Relaxed crystal structures

Sb3Te2S (P-3m1), relaxed in vdW-DF-cx:
{"group": "P-3m1", "cell": {"a": 4.184, "c": 23.172}, "sites": [["Sb", "2c", 0, 0, 0.1375], ["Sb", "2d", "1/3", "2/3", 0.2776], ["Sb", "2d", "1/3", "2/3", 0.5345], ["Te", "2c", 0, 0, 0.3535], ["Te", "2d", "1/3", "2/3", 0.0621], ["S", "2d", "1/3", "2/3", 0.7921]]}

As3Te2S (P-3m1), relaxed in vdW-DF-cx:
{"group": "P-3m1", "cell": {"a": 3.884, "c": 22.159}, "sites": [["As", "2c", 0, 0, 0.1441], ["As", "2d", "1/3", "2/3", 0.2834], ["As", "2d", "1/3", "2/3", 0.529], ["Te", "2c", 0, 0, 0.3579], ["Te", "2d", "1/3", "2/3", 0.0696], ["S", "2d", "1/3", "2/3", 0.7863]]}

Sb3Te2Se (P-3m1), relaxed in vdW-DF-cx:
{"group": "P-3m1", "cell": {"a": 4.226, "c": 23.345}, "sites": [["Sb", "2c", 0, 0, 0.1336], ["Sb", "2d", "1/3", "2/3", 0.284], ["Sb", "2d", "1/3", "2/3", 0.5339], ["Te", "2c", 0, 0, 0.3588], ["Te", "2d", "1/3", "2/3", 0.0592], ["Se", "2d", "1/3", "2/3", 0.7909]]}

Sb3Se2S (P-3m1), relaxed in vdW-DF-cx:
{"group": "P-3m1", "cell": {"a": 4.046, "c": 22.285}, "sites": [["Sb", "2c", 0, 0, 0.1266], ["Sb", "2d", "1/3", "2/3", 0.2802], ["Sb", "2d", "1/3", "2/3", 0.537], ["Se", "2c", 0, 0, 0.3507], ["Se", "2d", "1/3", "2/3", 0.0569], ["S", "2d", "1/3", "2/3", 0.796]]}

As3Te2S (P-3m1), relaxed in rVV10:
{"group": "P-3m1", "cell": {"a": 3.975, "c": 23.02}, "sites": [["As", "2c", 0, 0, 0.1423], ["As", "2d", "1/3", "2/3", 0.2819], ["As", "2d", "1/3", "2/3", 0.5282], ["Te", "2c", 0, 0, 0.3542], ["Te", "2d", "1/3", "2/3", 0.0701], ["S", "2d", "1/3", "2/3", 0.7878]]}

As3Se2S (P-3m1), relaxed in vdW-DF-cx:
{"group": "P-3m1", "cell": {"a": 3.728, "c": 21.51}, "sites": [["As", "2c", 0, 0, 0.1336], ["As", "2d", "1/3", "2/3", 0.2838], ["As", "2d", "1/3", "2/3", 0.531], ["Se", "2c", 0, 0, 0.3531], ["Se", "2d", "1/3", "2/3", 0.0648], ["S", "2d", "1/3", "2/3", 0.791]]}
